Relaxed structures from a DFT study of the reaction O-Ru(C5H5)* + H2O + H2O → O-Ru(OH)* + CpH + H2O (co-reactant's ligand exchange; following O-H* + RuCp2 → O-Ru(C5H5)* + CpH; the grafted Ru is bonded to one O and one OH of the surface) on α-cristobalite SiO2(101) with 4.9 single silanols per nm²

They can include metastable forms and reference structures, such as a clean host or a free molecule. Learned potentials proposed many of the starting structures, and made any amorphous part.

A slab (C5H24O66RuSi32), relaxed in r2SCAN+rVV10 with the first 40 atoms held:
128
Lattice="12.8567 0 0 -2.0524 12.6918 0 0 0 25" pbc="T T F"
H 7.08 2.814 6
H 3.353 5.987 6
H -0.375 9.16 6
H 8.755 12.333 6
H 1.73 0.184 6.474
H 10.859 3.357 6.474
H 7.132 6.53 6.474
H 3.405 9.703 6.474
O 5.86 1.102 7.332
O 2.133 4.275 7.332
O 11.262 7.448 7.332
O 7.535 10.621 7.332
Si 6.589 2.542 7.355
Si 2.862 5.715 7.355
Si -0.866 8.888 7.355
Si 8.264 12.061 7.355
Si 2.254 0.295 7.843
O 9.267 0.518 7.774
Si 11.383 3.467 7.843
O 5.539 3.691 7.774
Si 7.656 6.64 7.843
O 1.812 6.864 7.774
Si 3.929 9.813 7.843
O 10.941 10.037 7.774
O 0 2.816 7.898
O 9.129 5.989 7.898
O 5.402 9.162 7.898
O 1.675 12.335 7.898
Si 5.232 0.017 8.345
O 2.383 1.84 8.29
Si 1.505 3.19 8.345
O 11.512 5.013 8.29
Si 10.634 6.363 8.345
O 7.785 8.186 8.29
Si 6.907 9.536 8.345
O 4.058 11.358 8.29
O 7.806 2.577 8.414
O 4.078 5.75 8.414
O 0.351 8.923 8.414
O 9.481 12.096 8.414
Si 5.381 4.894 8.845
Si 9.101 1.718 8.851
O 10.407 2.671 8.866
O 6.681 5.851 8.863
Si 1.652 8.067 8.858
O 2.956 9.019 8.861
Si 10.778 11.236 8.851
O -0.778 12.194 8.864
O 5.233 0.663 9.826
O 1.524 3.794 9.843
O 10.664 7.001 9.826
O 6.946 10.192 9.815
O 8.871 1.146 10.346
O 5.209 4.312 10.34
O 10.564 10.641 10.337
O 1.484 7.51 10.368
O 9.261 5.303 11.247
O 5.48 8.514 11.193
Si 6.266 9.927 11.244
O 1.722 11.692 11.218
Si 4.557 0.41 11.271
O 0.022 2.188 11.302
Si 0.865 3.57 11.296
Si 10.01 6.74 11.271
O 3.568 1.635 11.64
O -0.113 4.817 11.615
O 8.965 7.926 11.609
O 5.234 11.118 11.584
Si 9.377 1.315 11.874
Si 5.697 4.546 11.864
Si 1.951 7.752 11.904
Si 11.071 10.839 11.863
O 10.84 0.671 12.05
O 7.164 3.93 12.128
O -0.319 10.222 12.073
O 5.814 6.115 12.218
O 3.423 7.134 12.172
O -1.68 12.408 12.234
O 9.513 2.872 12.288
Si 4.981 7.488 12.35
O 2.059 9.308 12.292
O 5.746 0.432 12.38
Si 12.371 1.077 12.374
O 2.018 3.568 12.433
Si 8.716 4.272 12.38
O 11.169 6.785 12.399
O 7.421 9.937 12.379
Si 1.206 10.69 12.413
Si 8.743 9.071 12.734
Si 4.993 12.243 12.716
O 8.33 0.528 12.838
Si 3.388 2.775 12.782
O 4.638 3.796 12.816
Si -0.354 5.94 12.756
O 10.018 10.057 12.824
O 0.905 6.951 12.854
O 8.94 4.958 13.845
O 5.286 8.177 13.801
O 1.389 11.439 13.802
O 12.561 1.687 13.865
H 6.217 8.142 14.074
O 4.659 11.489 14.147
H 9.849 4.927 14.176
O -0.698 5.223 14.18
O 8.372 8.359 14.157
O 3.325 2.149 14.274
H 8.747 7.485 14.318
H 5.058 10.616 14.263
H 0.276 1.135 14.434
H -0.255 4.39 14.374
H 2.598 1.529 14.526
H 0.236 12.243 14.523
O 1.696 0.192 15.041
H 4.488 1.063 15.019
H 1.764 8.221 15.1
H 5.886 0.623 15.546
Ru 2.593 10.949 15.477
O 4.943 0.459 15.649
C 2.074 8.942 15.841
H 4.287 8.697 15.869
H 1.884 0.009 15.966
C 3.416 9.187 16.278
H 0.149 9.924 16.467
C 1.222 9.842 16.57
C 3.413 10.195 17.296
C 2.052 10.615 17.457
H 4.269 10.568 17.836
H 1.711 11.401 18.116

A slab (C5H24O66RuSi32), relaxed in r2SCAN+rVV10 with the first 40 atoms held:
128
Lattice="12.8567 0 0 -2.0524 12.6918 0 0 0 25" pbc="T T F"
H 7.08 2.814 6
H 3.353 5.987 6
H -0.375 9.16 6
H 8.755 12.333 6
H 1.73 0.184 6.474
H 10.859 3.357 6.474
H 7.132 6.53 6.474
H 3.405 9.703 6.474
O 5.86 1.102 7.332
O 2.133 4.275 7.332
O 11.262 7.448 7.332
O 7.535 10.621 7.332
Si 6.589 2.542 7.355
Si 2.862 5.715 7.355
Si -0.866 8.888 7.355
Si 8.264 12.061 7.355
Si 2.254 0.295 7.843
O 9.267 0.518 7.774
Si 11.383 3.467 7.843
O 5.539 3.691 7.774
Si 7.656 6.64 7.843
O 1.812 6.864 7.774
Si 3.929 9.813 7.843
O 10.941 10.037 7.774
O 0 2.816 7.898
O 9.129 5.989 7.898
O 5.402 9.162 7.898
O 1.675 12.335 7.898
Si 5.232 0.017 8.345
O 2.383 1.84 8.29
Si 1.505 3.19 8.345
O 11.512 5.013 8.29
Si 10.634 6.363 8.345
O 7.785 8.186 8.29
Si 6.907 9.536 8.345
O 4.058 11.358 8.29
O 7.806 2.577 8.414
O 4.078 5.75 8.414
O 0.351 8.923 8.414
O 9.481 12.096 8.414
Si 5.38 4.895 8.849
Si 9.102 1.718 8.853
O 10.407 2.671 8.866
O 6.682 5.85 8.863
Si 1.651 8.067 8.857
O 2.956 9.019 8.861
Si 10.779 11.235 8.852
O -0.779 12.195 8.863
O 5.218 0.663 9.835
O 1.518 3.806 9.834
O 10.655 6.996 9.829
O 6.98 10.185 9.811
O 8.869 1.145 10.347
O 10.577 10.633 10.335
O 5.205 4.332 10.352
O 1.473 7.512 10.365
O 5.477 8.508 11.169
Si 6.272 9.917 11.221
O 1.71 11.693 11.224
Si 4.548 0.408 11.286
O 0.016 2.198 11.293
Si 0.849 3.586 11.283
O 9.254 5.299 11.259
Si 9.999 6.739 11.274
O 5.235 11.12 11.5
O -0.137 4.828 11.597
O 8.955 7.928 11.61
O 3.579 1.629 11.717
Si 9.369 1.305 11.879
Si 5.685 4.565 11.88
Si 1.94 7.749 11.901
Si 11.07 10.842 11.866
O 10.839 0.679 12.053
O 7.148 3.943 12.143
O -0.323 10.229 12.108
O 5.808 6.133 12.25
O 3.415 7.131 12.154
O -1.682 12.415 12.215
O 9.483 2.86 12.302
Si 4.966 7.503 12.34
O 2.058 9.303 12.292
O 5.751 0.395 12.399
Si 12.372 1.085 12.366
O 2.009 3.604 12.406
Si 8.703 4.271 12.394
O 11.157 6.792 12.404
O 7.402 9.933 12.378
Si 1.21 10.688 12.426
Si 8.732 9.076 12.734
Si 5.012 12.187 12.686
O 8.333 0.484 12.828
Si 3.361 2.812 12.815
O 4.621 3.821 12.832
Si -0.366 5.941 12.751
O 10.002 10.068 12.818
O 0.897 6.947 12.851
O 5.241 8.245 13.778
O 1.43 11.431 13.811
O 12.581 1.688 13.857
O 8.936 4.958 13.856
H 6.161 8.195 14.081
H 4.959 10.41 14.06
O 4.668 11.336 14.054
H 9.842 4.918 14.19
O -0.705 5.214 14.17
O 8.362 8.369 14.159
H 5.251 0.663 14.258
O 3.231 2.268 14.33
H 8.739 7.499 14.328
H 0.299 1.128 14.414
H -0.253 4.385 14.364
H 2.569 1.57 14.548
H 0.29 12.234 14.516
O 1.721 0.175 15.018
O 5.187 0.564 15.223
H 4.492 1.207 15.427
H 1.872 8.349 15.429
Ru 2.728 11.084 15.486
H -0.231 12.633 15.945
H 4.413 8.895 16.106
C 2.197 9.143 16.085
C 3.548 9.428 16.472
H 0.285 10.192 16.633
C 1.361 10.125 16.723
C 3.567 10.55 17.362
C 2.208 10.991 17.499
H 4.437 10.987 17.827
H 1.879 11.841 18.081

A slab (C5H24O66RuSi32), relaxed in r2SCAN+rVV10 with the first 40 atoms held:
128
Lattice="12.8567 0 0 -2.0524 12.6918 0 0 0 25" pbc="T T F"
H 7.08 2.814 6
H 3.353 5.987 6
H -0.375 9.16 6
H 8.755 12.333 6
H 1.73 0.184 6.474
H 10.859 3.357 6.474
H 7.132 6.53 6.474
H 3.405 9.703 6.474
O 5.86 1.102 7.332
O 2.133 4.275 7.332
O 11.262 7.448 7.332
O 7.535 10.621 7.332
Si 6.589 2.542 7.355
Si 2.862 5.715 7.355
Si -0.866 8.888 7.355
Si 8.264 12.061 7.355
Si 2.254 0.295 7.843
O 9.267 0.518 7.774
Si 11.383 3.467 7.843
O 5.539 3.691 7.774
Si 7.656 6.64 7.843
O 1.812 6.864 7.774
Si 3.929 9.813 7.843
O 10.941 10.037 7.774
O 0 2.816 7.898
O 9.129 5.989 7.898
O 5.402 9.162 7.898
O 1.675 12.335 7.898
Si 5.232 0.017 8.345
O 2.383 1.84 8.29
Si 1.505 3.19 8.345
O 11.512 5.013 8.29
Si 10.634 6.363 8.345
O 7.785 8.186 8.29
Si 6.907 9.536 8.345
O 4.058 11.358 8.29
O 7.806 2.577 8.414
O 4.078 5.75 8.414
O 0.351 8.923 8.414
O 9.481 12.096 8.414
Si 5.38 4.894 8.845
Si 9.097 1.718 8.851
O 10.408 2.666 8.867
O 6.683 5.849 8.863
Si 1.653 8.067 8.854
O 2.956 9.018 8.861
Si 10.779 11.238 8.856
O -0.779 12.197 8.863
O 5.235 0.668 9.823
O 1.529 3.784 9.849
O 10.668 6.977 9.838
O 6.974 10.188 9.812
O 8.831 1.162 10.345
O 5.189 4.328 10.342
O 1.482 7.495 10.357
O 10.579 10.67 10.356
O 9.263 5.255 11.247
O 5.503 8.497 11.174
Si 6.284 9.915 11.232
O 1.71 11.695 11.193
Si 4.564 0.403 11.272
O 0.037 2.163 11.309
Si 0.883 3.548 11.304
Si 10.014 6.691 11.28
O 5.25 11.108 11.541
O -0.113 4.785 11.624
O 8.974 7.877 11.63
O 3.589 1.634 11.656
Si 9.341 1.286 11.873
Si 5.681 4.544 11.866
Si 1.968 7.756 11.883
Si 11.072 10.834 11.893
O 10.813 0.64 11.974
O 7.144 3.901 12.093
O 3.436 7.13 12.15
O -0.31 10.246 12.109
O 5.826 6.111 12.242
O 9.495 2.836 12.333
Si 4.993 7.488 12.34
O 2.07 9.309 12.254
O -1.728 12.396 12.331
O 5.753 0.392 12.377
Si 12.321 1.065 12.354
Si 8.688 4.237 12.376
O 11.166 6.702 12.421
O 7.434 9.911 12.37
Si 1.233 10.703 12.413
O 2.015 3.536 12.455
Si 8.744 9.036 12.74
Si 4.989 12.191 12.717
O 8.326 0.48 12.845
Si 3.397 2.754 12.816
O 4.621 3.812 12.823
Si -0.313 5.924 12.754
O 0.926 6.953 12.842
O 10.027 10.011 12.828
O 8.867 4.949 13.838
O 5.262 8.213 13.784
O 1.477 11.434 13.791
O 12.438 1.631 13.879
H 12.33 2.573 14.043
H 6.179 8.168 14.095
H 4.984 10.412 14.072
O 4.678 11.332 14.083
O -0.53 5.18 14.199
O 8.365 8.33 14.165
O 3.348 2.141 14.302
H 9.724 4.837 14.262
H 8.698 7.437 14.304
H 2.639 1.476 14.604
H 0.268 12.277 14.627
H 0.959 0.379 14.78
H 4.536 1.015 14.913
H 0.145 5.322 14.866
H 2.844 8.1 15.082
O 1.844 0.28 15.152
Ru 2.739 10.948 15.441
O 5.114 0.442 15.468
H 0.497 9.292 15.74
C 2.7 8.879 15.814
C 1.46 9.49 16.189
H 5.043 0.802 16.355
H 4.792 9.286 16.535
C 3.736 9.506 16.6
C 1.72 10.484 17.192
C 3.141 10.476 17.459
H 0.979 11.117 17.658
H 3.664 11.096 18.172

A slab (C5H24O66RuSi32), relaxed in r2SCAN+rVV10 with the first 40 atoms held:
128
Lattice="12.8567 0 0 -2.0524 12.6918 0 0 0 25" pbc="T T F"
H 7.08 2.814 6
H 3.353 5.987 6
H -0.375 9.16 6
H 8.755 12.333 6
H 1.73 0.184 6.474
H 10.859 3.357 6.474
H 7.132 6.53 6.474
H 3.405 9.703 6.474
O 5.86 1.102 7.332
O 2.133 4.275 7.332
O 11.262 7.448 7.332
O 7.535 10.621 7.332
Si 6.589 2.542 7.355
Si 2.862 5.715 7.355
Si -0.866 8.888 7.355
Si 8.264 12.061 7.355
Si 2.254 0.294 7.843
O 9.266 0.518 7.774
Si 11.383 3.467 7.843
O 5.539 3.691 7.774
Si 7.656 6.64 7.843
O 1.812 6.864 7.774
Si 3.929 9.813 7.843
O 10.942 10.037 7.774
O 0 2.816 7.898
O 9.129 5.989 7.898
O 5.402 9.162 7.898
O 1.675 12.335 7.898
Si 5.232 0.017 8.345
O 2.383 1.84 8.29
Si 1.505 3.19 8.345
O 11.512 5.013 8.29
Si 10.634 6.363 8.345
O 7.785 8.186 8.29
Si 6.907 9.536 8.345
O 4.058 11.358 8.29
O 7.806 2.577 8.414
O 4.078 5.75 8.414
O 0.351 8.923 8.414
O 9.48 12.096 8.414
Si 5.381 4.895 8.847
Si 9.101 1.717 8.855
O 10.407 2.67 8.866
O 6.681 5.851 8.864
Si 1.652 8.068 8.858
O 2.956 9.018 8.861
Si 10.778 11.236 8.851
O -0.779 12.196 8.864
O 5.229 0.67 9.823
O 1.521 3.792 9.845
O 10.655 6.999 9.828
O 6.965 10.191 9.811
O 5.208 4.33 10.348
O 10.573 10.638 10.337
O 8.867 1.149 10.351
O 1.479 7.517 10.37
O 5.455 8.542 11.186
Si 6.257 9.949 11.228
O 1.692 11.714 11.209
Si 4.546 0.423 11.266
O -0.016 2.215 11.305
Si 0.847 3.584 11.294
O 9.242 5.317 11.262
Si 9.995 6.752 11.273
O 5.237 11.16 11.52
O 3.568 1.659 11.634
O -0.115 4.846 11.601
O 8.956 7.946 11.605
Si 9.35 1.318 11.887
Si 5.68 4.576 11.876
Si 1.935 7.772 11.907
Si 11.06 10.856 11.867
O 10.817 0.684 12.075
O -0.332 10.248 12.115
O 7.141 3.96 12.159
O 5.795 6.148 12.231
O 3.406 7.156 12.188
O -1.697 12.431 12.213
O 9.481 2.878 12.293
O 2.048 9.329 12.286
O 5.727 0.426 12.379
Si 12.35 1.095 12.376
O 1.993 3.57 12.439
Si 8.699 4.285 12.397
O 11.153 6.799 12.403
Si 4.963 7.522 12.35
O 7.397 9.949 12.378
Si 1.202 10.715 12.416
Si 8.725 9.091 12.729
Si 4.974 12.234 12.702
O 8.305 0.525 12.847
Si 3.375 2.793 12.777
O 4.608 3.833 12.821
Si -0.365 5.957 12.751
O 9.996 10.082 12.823
O 0.886 6.976 12.858
O 5.256 8.238 13.796
O 1.421 11.463 13.801
O 12.566 1.692 13.869
O 8.942 4.965 13.861
H 4.974 10.444 14.049
H 6.181 8.195 14.085
O 4.647 11.357 14.06
H 9.855 4.936 14.178
O -0.705 5.224 14.169
O 8.355 8.377 14.153
O 3.319 2.157 14.27
H 8.739 7.51 14.319
H 0.285 1.129 14.422
H -0.262 4.388 14.351
H 2.597 1.528 14.517
H 0.274 12.239 14.505
H 4.522 1.087 14.888
O 1.706 0.177 15.015
H 2.956 8.166 15.09
O 5.113 0.496 15.411
Ru 2.733 11.007 15.437
C 2.782 8.938 15.823
H 0.566 9.236 15.751
H -0.201 12.654 15.941
C 1.518 9.491 16.196
H 5.217 0.914 16.269
H 4.857 9.447 16.53
C 3.791 9.614 16.602
C 1.733 10.5 17.195
C 3.155 10.562 17.454
H 0.965 11.067 17.702
H 3.652 11.212 18.159

A slab (H16O65RuSi32), relaxed in r2SCAN+rVV10 with the first 40 atoms held:
114
Lattice="12.8567 0 0 -2.0524 12.6918 0 0 0 25" pbc="T T F"
H 7.08 2.814 6
H 3.353 5.987 6
H -0.375 9.16 6
H 8.755 12.333 6
H 1.73 0.184 6.474
H 10.859 3.357 6.474
H 7.132 6.53 6.474
H 3.405 9.703 6.474
O 5.86 1.102 7.332
O 2.133 4.275 7.332
O 11.262 7.448 7.332
O 7.535 10.621 7.332
Si 6.589 2.542 7.355
Si 2.862 5.715 7.355
Si -0.866 8.888 7.355
Si 8.264 12.061 7.355
Si 2.254 0.295 7.843
O 9.267 0.518 7.774
Si 11.383 3.467 7.843
O 5.539 3.691 7.774
Si 7.656 6.64 7.843
O 1.812 6.864 7.774
Si 3.929 9.813 7.843
O 10.941 10.037 7.774
O 0 2.816 7.898
O 9.129 5.989 7.898
O 5.402 9.162 7.898
O 1.675 12.335 7.898
Si 5.232 0.017 8.345
O 2.383 1.84 8.29
Si 1.505 3.19 8.345
O 11.512 5.013 8.29
Si 10.634 6.363 8.345
O 7.785 8.186 8.29
Si 6.907 9.536 8.345
O 4.058 11.358 8.29
O 7.806 2.577 8.414
O 4.078 5.75 8.414
O 0.351 8.923 8.414
O 9.481 12.096 8.414
Si 5.381 4.894 8.849
Si 9.1 1.718 8.85
O 10.408 2.668 8.867
O 6.682 5.85 8.863
Si 1.649 8.065 8.857
O 2.956 9.016 8.862
Si 10.782 11.237 8.858
O -0.778 12.2 8.863
O 5.226 0.722 9.789
O 10.67 6.991 9.828
O 6.907 10.182 9.829
O 1.547 3.778 9.853
O 8.864 1.14 10.345
O 5.209 4.323 10.35
O 1.453 7.488 10.352
O 10.607 10.67 10.362
O 1.808 11.619 11.12
Si 4.565 0.368 11.209
O 9.274 5.272 11.238
O 5.551 8.444 11.24
O 0.06 2.134 11.275
Si 0.889 3.526 11.302
Si 10.028 6.708 11.274
Si 6.308 9.87 11.291
O -0.098 4.754 11.639
O 8.988 7.888 11.63
O 3.535 1.533 11.658
O 5.251 11.018 11.733
Si 9.396 1.304 11.863
Si 5.703 4.512 11.88
Si 1.955 7.703 11.881
Si -1.729 10.829 11.894
O 10.856 0.646 12.012
O 7.175 3.895 12.113
O 3.427 7.06 12.074
O -0.247 10.256 12.097
O 5.817 0.435 12.254
O 9.535 2.854 12.286
O 5.804 6.061 12.311
O 2.092 9.252 12.271
O -1.679 12.391 12.331
Si 12.377 1.06 12.361
Si 8.724 4.25 12.376
O 11.192 6.738 12.395
Si 4.961 7.437 12.374
O 7.498 9.916 12.379
Si 1.305 10.677 12.388
O 2.03 3.486 12.459
Si 5.034 12.247 12.743
O 8.372 0.511 12.85
Si 3.399 2.691 12.774
O 4.643 3.711 12.801
Si -0.336 5.894 12.767
O 0.927 6.896 12.843
Si 8.801 9.035 12.76
O 10.092 10.003 12.831
O 1.632 11.449 13.718
O 12.51 1.788 13.818
O 8.942 4.935 13.838
O 5.11 8.151 13.83
H 9.848 4.91 14.176
O -0.684 5.181 14.191
H 5.999 8.17 14.205
O 8.442 8.349 14.191
O 4.558 11.72 14.245
O 3.314 1.996 14.283
H 4.352 10.777 14.317
H -0.29 4.317 14.353
H 8.785 7.466 14.358
Ru 4.764 0.337 14.457
H -0.011 1.252 14.54
H 3.851 2.485 14.946
O 5.53 1.808 15.46
H 6.426 1.731 15.8

A slab (H16O65RuSi32), relaxed in r2SCAN+rVV10 with the first 40 atoms held:
114
Lattice="12.8567 0 0 -2.0524 12.6918 0 0 0 25" pbc="T T F"
H 7.08 2.814 6
H 3.353 5.987 6
H -0.375 9.16 6
H 8.755 12.333 6
H 1.73 0.184 6.474
H 10.859 3.357 6.474
H 7.132 6.53 6.474
H 3.405 9.703 6.474
O 5.86 1.102 7.332
O 2.133 4.275 7.332
O 11.262 7.448 7.332
O 7.535 10.621 7.332
Si 6.589 2.542 7.355
Si 2.862 5.715 7.355
Si -0.866 8.888 7.355
Si 8.264 12.061 7.355
Si 2.254 0.295 7.843
O 9.267 0.518 7.774
Si 11.383 3.467 7.843
O 5.539 3.691 7.774
Si 7.656 6.64 7.843
O 1.812 6.864 7.774
Si 3.929 9.813 7.843
O 10.941 10.037 7.774
O 0 2.816 7.898
O 9.129 5.989 7.898
O 5.402 9.162 7.898
O 1.675 12.335 7.898
Si 5.232 0.017 8.345
O 2.383 1.84 8.29
Si 1.505 3.19 8.345
O 11.512 5.013 8.29
Si 10.634 6.363 8.345
O 7.785 8.186 8.29
Si 6.907 9.536 8.345
O 4.058 11.358 8.29
O 7.806 2.577 8.414
O 4.078 5.75 8.414
O 0.351 8.923 8.414
O 9.481 12.096 8.414
Si 1.648 8.07 8.838
Si 9.105 1.717 8.86
O 10.407 2.675 8.861
Si 5.38 4.896 8.859
O 6.682 5.849 8.863
O 2.956 9.014 8.868
Si 10.779 11.238 8.853
O -0.775 12.194 8.862
O 5.234 0.626 9.836
O 1.526 3.828 9.828
O 10.649 7.009 9.822
O 6.97 10.151 9.823
O 1.404 7.495 10.33
O 10.593 10.657 10.349
O 8.919 1.159 10.363
O 5.195 4.394 10.387
O 9.201 5.349 11.245
Si 4.59 0.442 11.303
O 0.061 2.181 11.256
Si 0.852 3.593 11.271
Si 9.97 6.774 11.262
O 5.427 8.591 11.282
Si 6.252 9.998 11.251
O 1.649 11.777 11.348
O 5.275 11.257 11.436
O 3.632 1.714 11.593
O -0.15 4.821 11.595
O 8.948 7.977 11.596
Si 1.9 7.692 11.844
Si 9.362 1.354 11.913
Si 5.651 4.616 11.929
Si 11.052 10.866 11.889
O 3.368 7.064 12.054
O -0.336 10.238 12.145
O 10.85 0.77 12.155
O 7.115 4.007 12.19
O 2.093 9.286 12.196
O 9.465 2.927 12.287
O 5.76 6.187 12.341
O -1.684 12.436 12.256
O 5.751 0.427 12.417
Si 12.399 1.128 12.386
O 2.002 3.621 12.409
Si 8.678 4.327 12.4
O 11.135 6.798 12.388
Si 4.877 7.531 12.363
O 7.394 9.971 12.394
Si 1.186 10.683 12.455
Si -0.403 5.937 12.742
Si 8.712 9.101 12.747
Si 5.018 12.21 12.745
Si 3.354 2.801 12.756
O 0.858 6.959 12.833
O 9.986 10.095 12.829
O 8.321 0.564 12.855
O 4.584 3.847 12.868
O -0.213 1.802 13.851
O 8.93 5.029 13.851
O 4.859 8.259 13.859
Ru 3.237 9.84 13.985
O 1.589 11.029 13.966
O 4.825 11.279 14.017
H 0.69 1.741 14.19
O 3.025 2.057 14.168
H 9.837 4.99 14.185
O -0.734 5.215 14.162
O 8.383 8.378 14.164
H 5.707 8.55 14.226
H -0.352 4.346 14.323
H 8.668 7.465 14.278
H 3.538 1.274 14.393
H 4.402 11.009 15.61
O 3.776 10.323 15.972
H 3.031 10.801 16.356

A slab (H16O65RuSi32), relaxed in r2SCAN+rVV10 with the first 40 atoms held:
114
Lattice="12.8567 0 0 -2.0524 12.6918 0 0 0 25" pbc="T T F"
H 7.08 2.814 6
H 3.353 5.987 6
H -0.375 9.16 6
H 8.755 12.333 6
H 1.73 0.184 6.474
H 10.859 3.357 6.474
H 7.132 6.53 6.474
H 3.405 9.703 6.474
O 5.86 1.102 7.332
O 2.133 4.275 7.332
O 11.262 7.448 7.332
O 7.535 10.621 7.332
Si 6.589 2.542 7.355
Si 2.862 5.715 7.355
Si -0.866 8.888 7.355
Si 8.264 12.061 7.355
Si 2.254 0.294 7.843
O 9.266 0.518 7.774
Si 11.383 3.467 7.843
O 5.539 3.691 7.774
Si 7.656 6.64 7.843
O 1.812 6.864 7.774
Si 3.929 9.813 7.843
O 10.942 10.037 7.774
O 0 2.816 7.898
O 9.129 5.989 7.898
O 5.402 9.162 7.898
O 1.675 12.335 7.898
Si 5.232 0.017 8.345
O 2.383 1.84 8.29
Si 1.505 3.19 8.345
O 11.512 5.013 8.29
Si 10.634 6.363 8.345
O 7.785 8.186 8.29
Si 6.907 9.536 8.345
O 4.058 11.358 8.29
O 7.806 2.577 8.414
O 4.078 5.75 8.414
O 0.351 8.923 8.414
O 9.48 12.096 8.414
Si 9.108 1.719 8.853
O 10.408 2.676 8.866
Si 5.379 4.893 8.855
O 6.68 5.85 8.862
Si 1.65 8.063 8.852
O 2.951 9.023 8.863
Si 10.778 11.237 8.85
O -0.774 12.19 8.866
O 5.192 0.651 9.827
O 1.536 3.846 9.816
O 10.663 7.012 9.82
O 6.929 10.193 9.82
O 1.472 7.458 10.338
O 10.559 10.657 10.339
O 8.941 1.141 10.359
O 5.214 4.327 10.36
O 9.239 5.338 11.242
O 5.489 8.526 11.229
Si 4.606 0.475 11.32
O 0.162 2.155 11.255
Si 0.892 3.6 11.27
Si 10.011 6.762 11.268
Si 6.287 9.929 11.269
O 1.814 11.741 11.448
O -0.158 4.782 11.605
O 8.985 7.96 11.612
O 5.264 11.13 11.645
O 3.61 1.682 11.693
Si 9.479 1.356 11.875
Si 5.713 4.553 11.887
Si 1.969 7.677 11.865
Si -1.754 10.837 11.855
O -0.288 10.189 11.997
O 10.95 0.75 12.102
O 7.179 3.923 12.134
O 3.444 7.063 12.101
O 5.85 6.122 12.247
O 2.101 9.244 12.206
O -1.6 12.398 12.238
O 5.902 0.59 12.301
O 9.559 2.917 12.257
Si 12.503 1.097 12.375
O 2.054 3.674 12.387
Si 8.727 4.296 12.378
O 11.177 6.79 12.388
Si 4.978 7.475 12.362
O 7.454 9.958 12.387
Si 1.223 10.585 12.429
Si -0.363 5.919 12.744
Si 5.083 12.339 12.687
Si 3.37 2.836 12.819
O 0.923 6.896 12.823
Si 8.774 9.092 12.752
O 10.057 10.072 12.829
O 8.461 0.54 12.851
O 4.666 3.807 12.864
O 8.954 4.962 13.846
O 5.18 8.175 13.822
O -0.14 1.746 13.85
O 1.296 11.026 13.978
H 0.757 1.71 14.21
H 9.86 4.925 14.183
O -0.728 5.226 14.172
H 6.067 8.098 14.197
O 8.41 8.398 14.178
O 4.665 11.681 14.17
O 3.018 2.228 14.27
H -0.243 4.436 14.429
H 8.843 7.568 14.4
H 5.018 10.804 14.375
H 5.878 1.375 14.809
H 3.759 1.817 14.778
Ru 2.693 11.884 14.913
O 5.159 0.99 15.335

A slab (H16O65RuSi32, net moment 4 μB), relaxed in r2SCAN+rVV10 with the first 40 atoms held:
114
Lattice="12.8567 0 0 -2.0524 12.6918 0 0 0 25" pbc="T T F"
H 7.08 2.814 6
H 3.353 5.987 6
H -0.375 9.16 6
H 8.755 12.333 6
H 1.73 0.184 6.474
H 10.859 3.357 6.474
H 7.132 6.53 6.474
H 3.405 9.703 6.474
O 5.86 1.102 7.332
O 2.133 4.275 7.332
O 11.262 7.448 7.332
O 7.535 10.621 7.332
Si 6.589 2.542 7.355
Si 2.862 5.715 7.355
Si -0.866 8.888 7.355
Si 8.264 12.061 7.355
Si 2.254 0.294 7.843
O 9.266 0.518 7.774
Si 11.383 3.467 7.843
O 5.539 3.691 7.774
Si 7.656 6.64 7.843
O 1.812 6.864 7.774
Si 3.929 9.813 7.843
O 10.942 10.037 7.774
O 0 2.816 7.898
O 9.129 5.989 7.898
O 5.402 9.162 7.898
O 1.675 12.335 7.898
Si 5.232 0.017 8.345
O 2.383 1.84 8.29
Si 1.505 3.19 8.345
O 11.512 5.013 8.29
Si 10.634 6.363 8.345
O 7.785 8.186 8.29
Si 6.907 9.536 8.345
O 4.058 11.358 8.29
O 7.806 2.577 8.414
O 4.078 5.75 8.414
O 0.351 8.923 8.414
O 9.48 12.096 8.414
Si 9.107 1.72 8.85
Si 5.38 4.896 8.85
O 10.408 2.675 8.865
O 6.681 5.851 8.862
Si 1.649 8.062 8.851
O 2.95 9.021 8.863
Si 10.777 11.236 8.853
O -0.775 12.191 8.864
O 1.523 3.821 9.827
O 10.664 7.014 9.818
O 6.944 10.191 9.816
O 5.22 0.63 9.852
O 8.919 1.145 10.348
O 1.463 7.443 10.33
O 10.55 10.662 10.344
O 5.214 4.332 10.354
O 9.228 5.337 11.228
O 5.456 8.533 11.194
Si 6.267 9.93 11.248
Si 4.56 0.409 11.313
O 0.094 2.14 11.255
Si 0.859 3.568 11.271
Si 10 6.761 11.26
O 1.689 11.711 11.317
O -0.172 4.767 11.606
O 8.968 7.953 11.599
O 5.256 11.144 11.589
O 3.613 1.654 11.718
Si 9.413 1.359 11.875
Si 5.704 4.578 11.878
Si 1.944 7.674 11.86
Si 11.059 10.832 11.873
O -0.343 10.172 12.047
O 10.875 0.727 12.116
O 7.162 3.943 12.142
O 3.424 7.071 12.107
O 5.839 6.148 12.236
O 2.057 9.243 12.185
O 9.536 2.922 12.254
Si 4.957 7.496 12.343
O -1.659 12.396 12.267
O 5.739 0.37 12.448
Si 12.425 1.086 12.378
O 2.017 3.607 12.395
Si 8.715 4.305 12.373
O 11.162 6.782 12.385
O 7.413 9.934 12.386
Si 1.183 10.59 12.398
Si -0.381 5.908 12.74
Si 8.734 9.073 12.748
Si 5.064 12.248 12.747
O 8.343 0.598 12.825
Si 3.376 2.837 12.813
O 4.636 3.846 12.838
O 0.906 6.883 12.819
O 10.002 10.069 12.836
O -0.235 1.757 13.85
O 8.953 4.986 13.835
O 5.166 8.216 13.795
O 1.375 11.119 13.889
H 9.864 4.956 14.162
O -0.748 5.21 14.167
H 6.063 8.166 14.154
O 8.371 8.351 14.162
H 4.921 10.569 14.24
O 4.851 11.533 14.203
H 0.63 1.657 14.262
O 3.104 2.276 14.309
H 8.753 7.484 14.333
H -0.302 4.387 14.389
Ru 2.415 12.482 14.792
H 3.879 2.26 14.916
O 5.172 1.372 15.681
H 6.102 1.52 15.864
